Relaxed surfaces of Cu2Nb4O11 (Cc)

Miller indices refer to the conventional cell with roughly a = 10.6 Å, b = 6.4 Å, c = 13.1 Å, beta = 107.0°. A slab's termination, or an adsorbate's site, needn't be the most stable one. Unless it was free, the lattice is the bulk crystal's, which may come from another functional.

A (10-1) slab (12 Cu, 24 Nb and 66 O atoms), relaxed in r2SCAN+U with the first 34 atoms held:
102
Lattice="6.3631 0 0 0 14.2254 0 0 0 28.1926" pbc="T T F"
O 5.253 2.148 12.042
O 0.097 4.729 12.028
O 4.291 9.261 12.042
O 3.085 11.842 12.028
Nb 5.69 0.434 12.698
Nb 3.854 7.547 12.698
O 2.918 0.307 12.756
Cu 1.553 3.874 12.829
O 0.264 7.42 12.756
Cu 1.629 10.986 12.829
Nb 4.683 3.922 12.96
Nb 4.861 11.035 12.96
O 4.203 5.651 13.359
O 5.342 12.763 13.359
O 3.066 3.031 13.539
O 0.115 10.144 13.539
O 0.727 1.002 13.894
O 2.454 8.115 13.894
O 4.699 0.865 14.424
O 4.846 7.978 14.424
Nb 2.699 1.181 14.504
O 5.745 3.491 14.504
Nb 0.483 8.293 14.504
O 3.799 10.604 14.504
Cu 0.401 4.975 15.126
Cu 2.78 12.088 15.126
O 1.495 2.283 15.697
O 0.698 6.801 15.661
O 1.686 9.396 15.697
O 2.484 13.914 15.661
Nb 5.887 1.821 15.764
Nb 3.657 8.934 15.764
O 3.891 2.206 16.165
O 5.654 9.318 16.165
O 3.271 1.45 7.205
O 1.217 6.238 7.229
O 6.273 8.563 7.205
O 1.965 13.351 7.229
O 0.881 2.736 7.793
O 2.301 9.849 7.793
Cu 4.847 0.822 7.873
Cu 4.698 7.935 7.873
Nb 1.753 1.017 8.056
O 3.077 4.424 8.138
Nb 1.429 8.13 8.056
O 0.105 11.537 8.138
Nb 1.175 4.653 8.186
Nb 2.007 11.766 8.186
O 6.287 0.049 8.708
O 3.258 7.162 8.708
O 5.63 5.056 8.868
O 3.914 12.169 8.868
Nb 3.933 5.49 9.548
Nb 5.612 12.603 9.548
O 2.449 0.916 9.804
O 0.732 8.029 9.804
O 1.656 5.282 9.915
O 1.526 12.395 9.915
Cu 3.379 2.445 10.468
Cu 6.166 9.557 10.468
O 4.983 6.719 10.907
O 4.562 13.832 10.907
O 3.895 4.205 11.017
O 5.65 11.318 11.017
Nb 0.54 6.398 11.201
Nb 2.642 13.51 11.201
O 2.447 6.879 11.627
O 0.734 13.991 11.627
O 6.301 0.174 16.648
O 3.244 7.286 16.648
O 2.167 4.702 16.795
O 1.014 11.814 16.795
O 6.219 2.845 17.387
Nb 2.434 2.886 17.39
Cu 4.699 6.41 17.376
Nb 0.748 9.999 17.39
O 3.325 9.957 17.387
Cu 4.846 13.522 17.376
Nb 1.44 6.398 17.558
Nb 1.741 13.51 17.558
O 2.103 1.086 18.042
O 6.21 5.579 18.048
O 1.079 8.199 18.042
O 3.335 12.692 18.048
O 3.92 3.305 18.61
O 5.624 10.418 18.61
Nb 5.881 3.543 19.212
O 1.531 3.569 19.203
O 1.651 10.681 19.203
Nb 3.663 10.656 19.212
O 2.386 6.133 19.307
O 0.795 13.246 19.307
Cu 6.351 0.544 19.911
Cu 3.193 7.656 19.911
Nb 3.061 4.504 20.175
Nb 0.121 11.617 20.175
O 5.741 2.168 20.339
O 4.97 4.815 20.322
O 3.804 9.28 20.339
O 4.575 11.928 20.322
O 2.526 4.26 21.768
O 0.656 11.373 21.768

A (10-1) slab (12 Cu, 24 Nb and 66 O atoms), relaxed in r2SCAN+U with the first 40 atoms held:
102
Lattice="6.3631 0 0 0 14.2254 0 0 0 28.6944" pbc="T T F"
O 3.879 4.245 12.028
O 5.666 11.357 12.028
Nb 0.476 6.377 12.132
O 4.868 6.839 12.064
Nb 2.706 13.49 12.132
O 4.677 13.952 12.064
O 2.472 6.762 12.532
O 0.709 13.875 12.532
O 5.253 2.148 13.048
O 0.097 4.729 13.034
O 4.291 9.261 13.048
O 3.085 11.842 13.034
Nb 5.69 0.434 13.703
Nb 3.854 7.547 13.703
O 2.918 0.307 13.762
Cu 1.553 3.874 13.834
O 0.264 7.42 13.762
Cu 1.629 10.986 13.834
Nb 4.683 3.922 13.966
Nb 4.861 11.035 13.966
O 4.203 5.651 14.364
O 5.342 12.763 14.364
O 3.066 3.031 14.545
O 0.115 10.144 14.545
O 0.727 1.002 14.9
O 2.454 8.115 14.9
O 4.699 0.865 15.43
O 4.846 7.978 15.43
Nb 2.699 1.181 15.509
O 5.745 3.491 15.51
Nb 0.483 8.293 15.509
O 3.799 10.604 15.51
Cu 0.401 4.975 16.132
Cu 2.78 12.088 16.132
O 1.495 2.283 16.702
O 0.698 6.801 16.666
O 1.686 9.396 16.702
O 2.484 13.914 16.666
Nb 5.887 1.821 16.77
Nb 3.657 8.934 16.77
O 3.001 4.078 6.317
O 0.217 11.295 6.4
O 2.641 8.593 7.379
O 5.674 4.327 7.713
O 3.811 11.504 7.712
Nb 3.849 3.763 7.764
Nb 5.652 10.859 7.761
O 3.481 1.91 8.326
O 6.203 9.109 8.336
O 2.018 13.773 8.306
O 1.014 6.541 8.359
Nb 1.772 8.383 8.832
O 1.137 2.937 8.99
Nb 2.582 12.036 9.033
Cu 4.934 1.167 9.14
Nb 0.577 4.924 9.05
O 3.126 4.884 9.092
O 6.276 12.022 9.127
Nb 1.728 1.189 9.252
Cu 4.91 8.28 9.447
O 2.068 10.283 9.438
O 0.044 0.47 9.949
O 3.248 7.512 9.919
O 5.527 5.371 10.195
O 3.945 12.623 10.214
O 1.563 12.56 10.816
O 2.596 0.973 10.902
O 1.595 5.275 10.856
Nb 3.553 5.802 10.89
O 0.553 7.904 10.86
Nb 5.947 12.865 10.907
Cu 3.45 2.515 11.508
Cu 6.157 9.528 11.472
O 5.623 9.374 17.15
O 3.937 2.319 17.216
O 6.25 0.255 17.711
O 3.245 7.222 17.669
O 1.207 11.919 17.752
O 1.883 4.669 18.198
Nb 2.55 2.889 18.347
O 6.168 2.968 18.391
O 3.444 9.745 18.458
Nb 0.551 10.165 18.455
Cu 4.757 6.571 18.59
Nb 1.643 13.512 18.743
Nb 1.614 6.603 18.75
Cu 4.912 13.586 18.768
O 0.811 8.293 19.038
O 2.105 1.273 19.127
O 5.482 10.982 19.287
O 6.151 5.722 19.537
O 3.316 12.846 19.517
O 3.792 3.505 19.751
Nb 5.612 3.897 19.876
Nb 3.559 10.808 20.001
O 1.686 10.676 20.053
O 0.51 13.609 20.147
O 2.623 6.595 20.247
Cu 0.191 1.127 20.808
Cu 3.368 8.127 20.967
O 0.014 2.961 21.207
O 3.97 9.818 21.448
